Relaxed structures: Im-3m Na(100) on R-3m HgIn(11-20)

3 cells of Na(100) on 2 of HgIn(11-20), with [01-1] along [2-201]; the film is strained by +3.4% and +1.3% in the plane and −2.9% along its normal. The learned potential PET-MAD placed the film on the substrate, for up to three pairs of terminations. DFT then relaxed up to 6 Å on each side of the interface, with the rest of the substrate held and the rest of the film rigid, and the same atoms of each slab alone.

The interface (Hg14In14Na18), relaxed in r2SCAN+rVV10:
46
Lattice="2.0195 5.7083 0 -7.6127 5.7083 0 0 0 35.84" pbc="T T F"
Hg -0.002 0.009 6.652
Hg -2.799 5.718 6.652
In -3.8 2.861 6.813
In -6.596 8.569 6.813
Hg -1.392 2.863 8.523
Hg -4.189 8.571 8.523
In -5.203 5.717 8.561
In -0.387 5.717 8.561
Hg 0.001 0.002 10.342
In -3.801 2.854 10.348
Hg -2.796 5.71 10.342
In -6.598 8.562 10.348
Hg -1.398 2.854 12.104
In -5.205 5.708 12.104
In -0.389 5.708 12.104
Hg -4.195 8.562 12.104
Hg -2.821 5.219 13.734
Hg -5.576 11.275 13.76
In 0.918 2.766 13.898
In -1.832 8.11 14.03
Hg -1.451 3.094 15.83
In -4.242 9.048 15.792
In 0.243 5.583 16.09
In -6.117 6.466 16.266
Hg -3.029 6.195 16.429
Hg 0.938 3.251 18.006
In -1.072 7.703 17.962
Hg -4.806 4.447 18.183
Na -1.701 4.634 18.919
Na -0.17 0.408 19.02
Na -4.191 7.513 19.049
Na 0.841 3.285 21.11
Na -4.97 4.88 21.206
Na -0.967 7.34 21.171
Na -0.175 0.438 23.224
Na -1.957 4.356 23.255
Na -3.974 7.898 23.271
Na 0.837 3.281 25.39
Na -4.911 5.184 25.39
Na -1.027 7.086 25.39
Na -0.184 0.412 27.411
Na -2.049 4.217 27.411
Na -3.913 8.023 27.411
Na 0.825 3.27 29.44
Na -4.923 5.173 29.44
Na -1.039 7.076 29.44

The strained slab of Im-3m Na(100) alone (Na18), relaxed in r2SCAN+rVV10:
18
Lattice="2.0195 5.7083 0 -7.6127 5.7083 0 0 0 24" pbc="T T F"
Na -0.176 0.452 6.937
Na -2.039 4.258 6.929
Na -3.904 8.057 6.936
Na 0.829 3.306 8.999
Na -4.916 5.205 8.998
Na -1.027 7.117 8.998
Na -0.178 0.451 10.992
Na -2.036 4.258 10.995
Na -3.912 8.06 10.995
Na 0.835 3.304 13.02
Na -4.913 5.207 13.02
Na -1.03 7.11 13.02
Na -0.187 0.435 15.042
Na -2.051 4.241 15.042
Na -3.916 8.047 15.042
Na 0.823 3.294 17.071
Na -4.925 5.197 17.071
Na -1.041 7.099 17.071
